Relaxed point defects in DyRuSi2 (Immm)

Each is one defect in a periodic cell, named by the atoms that it adds and removes. Nearby atoms may have rearranged, and its site needn't be the most stable one. Unless it was free, the lattice is the bulk crystal's, which may come from another functional.

One Dy vacancy (Dy15Ru16Si32), relaxed in r2SCAN:
63
Lattice="-6.1764 -7.7675 4.398 12.3529 0 -8.796 16.4705 0 0" pbc="T T T"
Ru 22.563 -2.284 -6.608
Ru 10.261 -2.186 -6.612
Ru 14.452 -2.214 -6.624
Ru 18.549 -2.206 -6.618
Dy 24.641 -0.007 -6.571
Si 22.724 -4.618 -6.087
Si 10.296 -4.59 -5.783
Si 14.343 -4.64 -5.748
Dy 16.471 -3.226 -4.485
Si 20.578 -6.568 -4.41
Si 8.269 -6.53 -4.402
Si 12.344 -6.479 -4.41
Si 16.418 -6.529 -4.418
Dy 20.579 -3.358 -4.41
Dy 12.343 -3.138 -4.409
Si 18.575 -1.179 -4.399
Si 22.583 -1.18 -4.42
Si 10.249 -1.093 -4.404
Si 14.437 -1.093 -4.415
Dy 8.215 -3.227 -4.334
Si 10.344 -4.64 -3.071
Si 14.391 -4.591 -3.036
Si 18.433 -4.618 -2.732
Si 6.169 -4.558 -2.29
Dy 14.384 -7.753 -2.186
Dy 6.188 -7.699 -2.193
Dy 10.307 -7.748 -2.175
Ru 16.403 -5.551 -2.228
Ru 4.05 -5.521 -2.224
Ru 8.275 -5.514 -2.226
Ru 12.368 -5.51 -2.226
Ru 18.594 -2.284 -2.211
Ru 6.136 -2.207 -2.202
Ru 10.234 -2.214 -2.195
Ru 14.425 -2.187 -2.207
Dy 16.516 -0.007 -2.249
Si 16.485 -3.097 -1.428
Si 12.348 -3.027 -1.425
Si 8.136 -3.103 -1.264
Si 4.191 -3.159 -1.229
Dy 10.331 -4.495 -0.117
Si 12.387 -6.582 -0.017
Si 16.417 -6.582 -0.006
Si 4.189 -6.449 -0.01
Si 8.144 -6.449 -0.013
Dy 14.402 -4.463 -0.012
Si 2.106 -1.249 -0.019
Si 6.168 -1.239 -0.011
Si 10.227 -1.249 -0.005
Si 14.402 -1.226 -0.012
Dy 2.002 -4.495 0.094
Si 8.142 -3.158 1.206
Si 4.197 -3.103 1.241
Si 12.319 -3.097 1.405
Si -0.014 -3.028 1.403
Dy -2.051 -7.753 2.163
Dy 2.027 -7.748 2.152
Dy 6.146 -7.698 2.17
Ru 12.402 -5.551 2.205
Ru -0.035 -5.51 2.203
Ru 4.059 -5.513 2.202
Ru 8.284 -5.52 2.201
Si 6.164 -4.557 2.266
